Relaxed crystal structures

LaZr2N4 (Fd-3m), relaxed in r2SCAN:
{"group": "Fd-3m", "origin": 2, "cell": {"a": 9.5}, "sites": [["La", "8a", 0.125, 0.125, 0.125], ["Zr", "16d", 0.5, 0.5, 0.5], ["N", "32e", 0.2679, 0.2679, 0.2679]]}

ScZr2N4 (I-42d), relaxed in r2SCAN:
{"group": "I-42d", "cell": {"a": 6.696, "c": 6.8}, "sites": [["Sc", "4a", 0, 0, 0], ["Zr", "8d", 0.3722, 0.25, 0.125], ["N", "16e", 0.0716, 0.317, 0.94]]}

Zr3Au2N2 (R-3m), relaxed in r2SCAN:
{"group": "R-3m", "cell": {"a": 3.345, "c": 33.827}, "sites": [["Zr", "3a", 0, 0, 0], ["Zr", "6c", 0, 0, 0.4065], ["Au", "6c", 0, 0, 0.1355], ["N", "6c", 0, 0, 0.2933]]}

Zr3Pt2N2 (R-3m), relaxed in r2SCAN:
{"group": "R-3m", "cell": {"a": 3.324, "c": 33.084}, "sites": [["Zr", "3a", 0, 0, 0], ["Zr", "6c", 0, 0, 0.4118], ["Pt", "6c", 0, 0, 0.1354], ["N", "6c", 0, 0, 0.2932]]}

Zr7Nb6N15 (C2/m), relaxed in r2SCAN:
{"group": "C2/m", "cell": {"a": 5.404, "b": 9.358, "c": 13.47, "beta": 97.77}, "sites": [["Zr", "2a", 0, 0, 0], ["Zr", "4i", 0.1321, 0, 0.395], ["Zr", "8j", 0.1322, 0.3328, 0.3983], ["Nb", "4i", 0.4102, 0, 0.1943], ["Nb", "8j", 0.3911, 0.3269, 0.1937], ["N", "4i", 0.7242, 0, 0.1091], ["N", "8j", 0.6925, 0.3436, 0.1089], ["N", "4i", 0.7686, 0, 0.2995], ["N", "8j", 0.7643, 0.3349, 0.2989], ["N", "2d", 0, 0.5, 0.5], ["N", "4h", 0, 0.1655, 0.5]]}

AlZr6Nb6N15 (C2/m), relaxed in r2SCAN:
{"group": "C2/m", "cell": {"a": 5.399, "b": 9.359, "c": 13.066, "beta": 97.85}, "sites": [["Al", "2a", 0, 0, 0], ["Zr", "4i", 0.1322, 0, 0.3923], ["Zr", "8j", 0.131, 0.333, 0.3942], ["Nb", "4i", 0.4098, 0, 0.1821], ["Nb", "8j", 0.3879, 0.3258, 0.1833], ["N", "4i", 0.7321, 0, 0.0984], ["N", "8j", 0.6839, 0.3495, 0.0979], ["N", "4i", 0.7672, 0, 0.2938], ["N", "8j", 0.7633, 0.3347, 0.2929], ["N", "2d", 0, 0.5, 0.5], ["N", "4h", 0, 0.1666, 0.5]]}

NiZr2N3 (P21/m), relaxed in r2SCAN:
{"group": "P2_1/m", "cell": {"a": 5.741, "b": 3.311, "c": 8.482, "beta": 103.93}, "sites": [["Ni", "2e", 0.1591, 0.25, 0.4978], ["Zr", "2e", 0.0231, 0.25, 0.8244], ["Zr", "2e", 0.4737, 0.25, 0.1713], ["N", "2e", 0.1847, 0.25, 0.2835], ["N", "2e", 0.3187, 0.25, 0.7162], ["N", "2e", 0.748, 0.25, 0.9987]]}

PdZr2N3 (P21/m), relaxed in r2SCAN:
{"group": "P2_1/m", "cell": {"a": 5.715, "b": 3.296, "c": 8.894, "beta": 102.71}, "sites": [["Pd", "2e", 0.2211, 0.25, 0.5002], ["Zr", "2e", 0.027, 0.25, 0.8337], ["Zr", "2e", 0.4724, 0.25, 0.1658], ["N", "2e", 0.1743, 0.25, 0.268], ["N", "2e", 0.3245, 0.25, 0.7324], ["N", "2e", 0.7489, 0.25, 0.999]]}

Cu3Zr8N12 (R-3m), relaxed in r2SCAN:
{"group": "R-3m", "cell": {"a": 6.636, "c": 24.936}, "sites": [["Cu", "9e", 0.5, 0, 0], ["Zr", "6c", 0, 0, 0.2246], ["Zr", "18h", 0.5026, 0.4974, 0.2242], ["N", "6c", 0, 0, 0.076], ["N", "18h", 0.5006, 0.4994, 0.0731], ["N", "3b", 0, 0, 0.5], ["N", "9d", 0.5, 0, 0.5]]}

Cu3Zr8N12 (R-3m), relaxed in PBEsol:
{"group": "R-3m", "cell": {"a": 6.596, "c": 24.752}, "sites": [["Cu", "9e", 0.5, 0, 0], ["Zr", "6c", 0, 0, 0.2243], ["Zr", "18h", 0.5025, 0.4975, 0.2239], ["N", "6c", 0, 0, 0.0756], ["N", "18h", 0.5005, 0.4995, 0.0732], ["N", "3b", 0, 0, 0.5], ["N", "9d", 0.5, 0, 0.5]]}

Lu5Cu4Zr10N20 (C2/m), relaxed in r2SCAN:
{"group": "C2/m", "cell": {"a": 5.762, "b": 16.639, "c": 11.028, "beta": 90.06}, "sites": [["Cu", "4g", 0, 0.206, 0], ["Cu", "4g", 0, 0.3905, 0], ["Lu", "2c", 0, 0, 0.5], ["Lu", "4h", 0, 0.1998, 0.5], ["Lu", "4h", 0, 0.4002, 0.5], ["Zr", "4i", 0.3266, 0, 0.2443], ["Zr", "8j", 0.3345, 0.2003, 0.2468], ["Zr", "8j", 0.3353, 0.4021, 0.2447], ["N", "4i", -0.0006, 0, 0.1707], ["N", "8j", 0.0003, 0.2001, 0.1663], ["N", "8j", -0.0012, 0.3997, 0.1656], ["N", "4i", 0.667, 0, 0.3781], ["N", "8j", 0.6651, 0.2006, 0.3779], ["N", "8j", 0.6674, 0.3996, 0.378]]}

Y5Cu4Zr10N20 (C2/m), relaxed in r2SCAN:
{"group": "C2/m", "cell": {"a": 5.813, "b": 16.789, "c": 11.103, "beta": 90.07}, "sites": [["Cu", "4g", 0, 0.2055, 0], ["Cu", "4g", 0, 0.3907, 0], ["Y", "2c", 0, 0, 0.5], ["Y", "4h", 0, 0.1998, 0.5], ["Y", "4h", 0, 0.4002, 0.5], ["Zr", "4i", 0.326, 0, 0.2413], ["Zr", "8j", 0.3346, 0.2003, 0.2438], ["Zr", "8j", 0.3355, 0.4023, 0.2417], ["N", "4i", -0.0007, 0, 0.1695], ["N", "8j", 0.0003, 0.2001, 0.1651], ["N", "8j", -0.0013, 0.3997, 0.1644], ["N", "4i", 0.6672, 0, 0.3734], ["N", "8j", 0.6647, 0.2007, 0.3732], ["N", "8j", 0.6675, 0.3996, 0.3733]]}

Cu4Sc5Zr10N20 (C2/m), relaxed in r2SCAN:
{"group": "C2/m", "cell": {"a": 5.683, "b": 16.408, "c": 10.924, "beta": 90.07}, "sites": [["Cu", "4g", 0, 0.2065, 0], ["Cu", "4g", 0, 0.3883, 0], ["Sc", "2c", 0, 0, 0.5], ["Sc", "4h", 0, 0.1998, 0.5], ["Sc", "4h", 0, 0.4004, 0.5], ["Zr", "4i", 0.327, 0, 0.2493], ["Zr", "8j", 0.3343, 0.2002, 0.2525], ["Zr", "8j", 0.3351, 0.4019, 0.2499], ["N", "4i", -0.0007, 0, 0.1724], ["N", "8j", 0.0002, 0.2002, 0.1678], ["N", "8j", 0.9986, 0.3996, 0.1669], ["N", "4i", 0.6667, 0, 0.3843], ["N", "8j", 0.6652, 0.2006, 0.3839], ["N", "8j", 0.6675, 0.3995, 0.3842]]}

Lu5Cu4Zr10N20 (C2/m), relaxed in r2SCAN:
{"group": "C2/m", "cell": {"a": 28.837, "b": 3.326, "c": 11.029, "beta": 89.67}, "sites": [["Cu", "4i", 0.1951, 0, -0.0001], ["Cu", "4i", 0.3941, 0, -0.0001], ["Lu", "2c", 0, 0, 0.5], ["Lu", "4i", 0.1999, 0, 0.4998], ["Lu", "4i", 0.4002, 0, 0.5003], ["Zr", "4i", 0.0654, 0, 0.2444], ["Zr", "4i", 0.2672, 0, 0.2466], ["Zr", "4i", 0.4682, 0, 0.2426], ["Zr", "4i", 0.6665, 0, 0.2465], ["Zr", "4i", 0.8678, 0, 0.2473], ["N", "4i", 0.0008, 0, 0.1715], ["N", "4i", 0.2008, 0, 0.1657], ["N", "4i", 0.4, 0, 0.1655], ["N", "4i", 0.6008, 0, 0.166], ["N", "4i", 0.8007, 0, 0.1664], ["N", "4i", 0.1348, 0, 0.3774], ["N", "4i", 0.3331, 0, 0.378], ["N", "4i", 0.534, 0, 0.3788], ["N", "4i", 0.734, 0, 0.377], ["N", "4i", 0.9322, 0, 0.3791]]}

Lu5Cu4Zr10N20 (Cm), relaxed in r2SCAN:
{"group": "Cm", "cell": {"a": 5.732, "b": 16.556, "c": 10.683, "beta": 79.48}, "sites": [["Cu", "4b", 0.6527, 0.1931, 0.042], ["Cu", "4b", 0.736, 0.4125, 0.0369], ["Lu", "2a", 0.8593, 0, 0.5099], ["Lu", "4b", 0.8564, 0.1997, 0.5118], ["Lu", "4b", 0.8586, 0.3994, 0.5115], ["Zr", "2a", 0.2921, 0, 0.2489], ["Zr", "4b", 0.2724, 0.2018, 0.2471], ["Zr", "4b", 0.2878, 0.4014, 0.238], ["Zr", "2a", 0.4394, 0, 0.7755], ["Zr", "4b", 0.4326, 0.2004, 0.7781], ["Zr", "4b", 0.4322, 0.4016, 0.7782], ["N", "2a", 0.9982, 0, 0.148], ["N", "4b", 0.9769, 0.2008, 0.1482], ["N", "4b", 0.9779, 0.3977, 0.1497], ["N", "2a", 0.5752, 0, 0.3745], ["N", "4b", 0.5683, 0.2004, 0.3776], ["N", "4b", 0.5703, 0.4, 0.3766], ["N", "2a", 0.1504, 0, 0.6335], ["N", "4b", 0.1495, 0.2003, 0.6355], ["N", "4b", 0.1483, 0.3997, 0.6341], ["N", "2a", 0.7411, 0, 0.8537], ["N", "4b", 0.7388, 0.2001, 0.8606], ["N", "4b", 0.7393, 0.4003, 0.8601]]}

Li4Lu5Zr10N20 (C2/m), relaxed in PBEsol:
{"group": "C2/m", "cell": {"a": 5.664, "b": 16.344, "c": 10.538, "beta": 100.28}, "sites": [["Li", "4g", 0, 0.1986, 0], ["Li", "4g", 0, 0.4009, 0], ["Lu", "2d", 0, 0.5, 0.5], ["Lu", "4h", 0, 0.1, 0.5], ["Lu", "4h", 0, 0.3004, 0.5], ["Zr", "4i", 0.7496, 0, 0.23], ["Zr", "8j", 0.7423, 0.2006, 0.2333], ["Zr", "8j", 0.7428, 0.4011, 0.229], ["N", "4i", 0.3903, 0, 0.1417], ["N", "8j", 0.3784, 0.1996, 0.1385], ["N", "8j", 0.3785, 0.3972, 0.1427], ["N", "4i", 0.1249, 0, 0.3697], ["N", "8j", 0.1229, 0.2002, 0.3713], ["N", "8j", 0.1242, 0.3997, 0.3713]]}

Lu5Pd4Zr10N20 (C2/m), relaxed in r2SCAN:
{"group": "C2/m", "cell": {"a": 5.752, "b": 16.604, "c": 11.324, "beta": 90.48}, "sites": [["Pd", "4g", 0, 0.2106, 0], ["Pd", "4g", 0, 0.3742, 0], ["Lu", "2c", 0, 0, 0.5], ["Lu", "4h", 0, 0.1999, 0.5], ["Lu", "4h", 0, 0.4, 0.5], ["Zr", "4i", 0.3215, 0, 0.2509], ["Zr", "8j", 0.3309, 0.2002, 0.2535], ["Zr", "8j", 0.3314, 0.4021, 0.2514], ["N", "4i", -0.0053, 0, 0.1776], ["N", "8j", -0.0048, 0.2002, 0.1769], ["N", "8j", -0.0067, 0.3992, 0.1736], ["N", "4i", 0.6646, 0, 0.3802], ["N", "8j", 0.6639, 0.2003, 0.3815], ["N", "8j", 0.6652, 0.4002, 0.3808]]}

Cu5Zr12N18 (P-62m), relaxed in r2SCAN:
{"group": "P-62m", "cell": {"a": 5.745, "c": 16.622}, "sites": [["Cu", "2c", "1/3", "2/3", 0], ["Cu", "3g", 0.3314, 0, 0.5], ["Zr", "6i", 0.3268, 0, 0.1625], ["Zr", "2e", 0, 0, 0.3365], ["Zr", "4h", "1/3", "2/3", 0.3347], ["N", "2e", 0, 0, 0.1132], ["N", "4h", "1/3", "2/3", 0.1097], ["N", "6i", 0.6662, 0, 0.2511], ["N", "6i", 0.3339, 0, 0.3899]]}

Cu5Zr12N18 (P-62m), relaxed in PBEsol:
{"group": "P-62m", "cell": {"a": 5.709, "c": 16.503}, "sites": [["Cu", "2c", "1/3", "2/3", 0], ["Cu", "3g", 0.3274, 0, 0.5], ["Zr", "6i", 0.3268, 0, 0.1629], ["Zr", "2e", 0, 0, 0.3361], ["Zr", "4h", "1/3", "2/3", 0.3343], ["N", "2e", 0, 0, 0.1125], ["N", "4h", "1/3", "2/3", 0.1096], ["N", "6i", 0.6664, 0, 0.2509], ["N", "6i", 0.334, 0, 0.3899]]}
